Relaxed structures: Ge/Si0.71875Ge0.1875Sn0.09375 on Ge(110)

Each layer is strained to the substrate's lattice, and an alloy is one quasirandom cell.

Bulk Si0.71875Ge0.1875Sn0.09375, strained in its (110) plane (6 Ge, 23 Si and 3 Sn atoms), relaxed in r2SCAN+rVV10:
32
Lattice="7.9903 0 0 0 11.3 0 0 0 7.8268" pbc="T T T"
Si 7.891 0.094 0.93
Si 3.989 5.541 0.861
Si 6.133 9.838 0.924
Sn 4.098 0.057 1.009
Si 1.981 4.224 0.957
Si 6.006 4.25 0.983
Si 0.007 5.638 0.98
Sn 1.871 9.802 0.958
Ge 7.967 1.459 2.948
Sn 3.994 7.028 2.941
Ge 6.138 8.518 2.926
Si 2.001 2.875 2.952
Si 5.978 2.899 2.97
Si 0.009 6.993 2.971
Si 4.005 1.558 3.059
Si 1.859 8.414 3.056
Si 0.004 0.042 4.937
Si 3.987 0.033 4.871
Si 1.959 4.247 4.914
Si 6.022 4.271 4.887
Si 7.973 5.617 4.891
Ge 1.976 9.906 4.918
Ge 6.011 9.942 4.935
Si 4.007 5.524 5.001
Ge 3.972 1.538 6.735
Si 1.995 8.305 6.739
Si 0.007 1.445 6.835
Si 1.932 2.849 6.835
Ge 6.051 2.869 6.817
Si 4.02 7.01 6.83
Si 7.982 7.001 6.814
Si 6.02 8.413 6.845

A superlattice of the two layers (76 Ge, 46 Si and 6 Sn atoms), relaxed in r2SCAN:
128
Lattice="7.9903 0 0 0 11.3 0 0 0 31.6342" pbc="T T T"
Ge 1.989 4.237 0.924
Ge 7.989 5.686 0.927
Ge 5.991 9.851 0.931
Ge 0.005 11.284 0.932
Ge 5.992 4.256 0.961
Ge 3.988 5.679 0.955
Ge 1.995 9.84 0.962
Ge 3.986 11.273 0.972
Ge 7.988 1.395 2.944
Ge 1.993 2.824 2.938
Ge 3.994 1.401 2.958
Ge 5.994 2.823 2.952
Ge 3.992 7.052 2.977
Ge 7.989 7.053 2.962
Ge 1.994 8.466 2.98
Ge 5.991 8.471 2.961
Ge 3.994 0.001 4.965
Ge 1.996 4.221 4.955
Ge 5.993 4.219 4.964
Ge 3.996 5.633 4.966
Ge 7.988 5.634 4.958
Ge 1.997 9.884 4.967
Ge 5.991 9.881 4.964
Ge 7.989 11.298 4.96
Ge 0 1.405 6.966
Ge 3.996 1.41 6.962
Ge 1.996 2.82 6.968
Ge 5.995 2.819 6.97
Ge 0 7.044 6.962
Ge 3.996 7.044 6.965
Ge 1.997 8.459 6.955
Ge 5.994 8.462 6.966
Ge 1.999 9.878 8.941
Ge 3.995 11.289 8.947
Ge 1.997 4.223 8.981
Ge 5.997 4.221 8.977
Ge 0 5.644 8.977
Ge 3.998 5.636 8.969
Ge 5.994 9.879 8.967
Ge 0.004 11.29 8.965
Ge 2.005 8.486 10.941
Ge 0.008 1.384 10.982
Ge 3.993 1.38 10.953
Ge 2.002 2.808 10.989
Ge 5.994 2.789 10.968
Ge 0.005 7.079 10.968
Ge 3.994 7.062 10.956
Ge 5.989 8.479 10.979
Ge 6.003 4.238 12.933
Ge 4.011 5.644 12.945
Ge 7.981 5.641 12.944
Ge 1.992 4.245 12.982
Ge 2.004 9.859 12.962
Ge 5.993 9.862 13.008
Ge 0.002 11.279 12.998
Ge 3.999 11.298 12.972
Ge 4.01 1.528 14.882
Ge 1.989 8.34 14.878
Ge 7.964 1.43 14.98
Ge 1.964 2.864 15.011
Ge 6.02 2.908 14.974
Ge 4.029 6.992 14.983
Ge 7.977 6.953 15.005
Ge 6.028 8.452 15.029
Si 3.994 5.514 16.883
Sn 4.106 0.083 17.012
Si 7.884 0.114 16.973
Si 1.988 4.226 17.011
Si 6.006 4.235 17.004
Si 0.007 5.603 17.033
Sn 1.87 9.847 16.964
Si 6.138 9.874 16.976
Sn 3.994 7.038 18.937
Ge 6.141 8.519 18.944
Ge 7.967 1.478 18.978
Si 2.005 2.878 18.987
Si 5.976 2.902 18.994
Si 0.01 6.996 18.987
Si 1.858 8.421 19.044
Si 4.005 1.567 19.077
Si 0.006 0.045 20.948
Si 3.987 0.032 20.879
Si 1.962 4.26 20.932
Si 6.021 4.288 20.898
Si 7.976 5.628 20.909
Ge 1.975 9.907 20.92
Ge 6.013 9.948 20.946
Si 4.006 5.541 21.007
Ge 3.971 1.536 22.748
Si 0.009 1.451 22.839
Si 1.934 2.855 22.841
Ge 6.048 2.874 22.822
Si 4.018 7.028 22.837
Si 7.983 7.016 22.825
Si 1.994 8.322 22.755
Si 6.02 8.424 22.852
Si 3.988 5.553 24.689
Si 7.89 0.106 24.761
Si 1.982 4.237 24.776
Si 6.004 4.265 24.806
Si 0.008 5.644 24.803
Sn 1.87 9.81 24.814
Si 6.137 9.846 24.752
Sn 4.101 0.067 24.863
Ge 6.144 8.514 26.743
Ge 7.961 1.489 26.763
Si 1.999 2.895 26.764
Si 5.978 2.935 26.799
Si 0.006 6.979 26.798
Sn 3.996 7.028 26.78
Si 4.007 1.592 26.903
Si 1.853 8.403 26.909
Si 3.984 0.034 28.689
Si 0.002 0.063 28.733
Si 1.966 4.246 28.73
Si 6.014 4.273 28.746
Si 7.982 5.631 28.739
Ge 1.969 9.936 28.744
Ge 6.01 9.964 28.724
Si 3.994 5.533 28.854
Si 0.03 1.43 30.642
Ge 3.958 1.423 30.638
Si 1.961 2.811 30.615
Ge 6.024 2.792 30.631
Si 3.99 7.084 30.636
Si 7.989 7.106 30.601
Si 1.999 8.44 30.644
Si 5.985 8.436 30.611
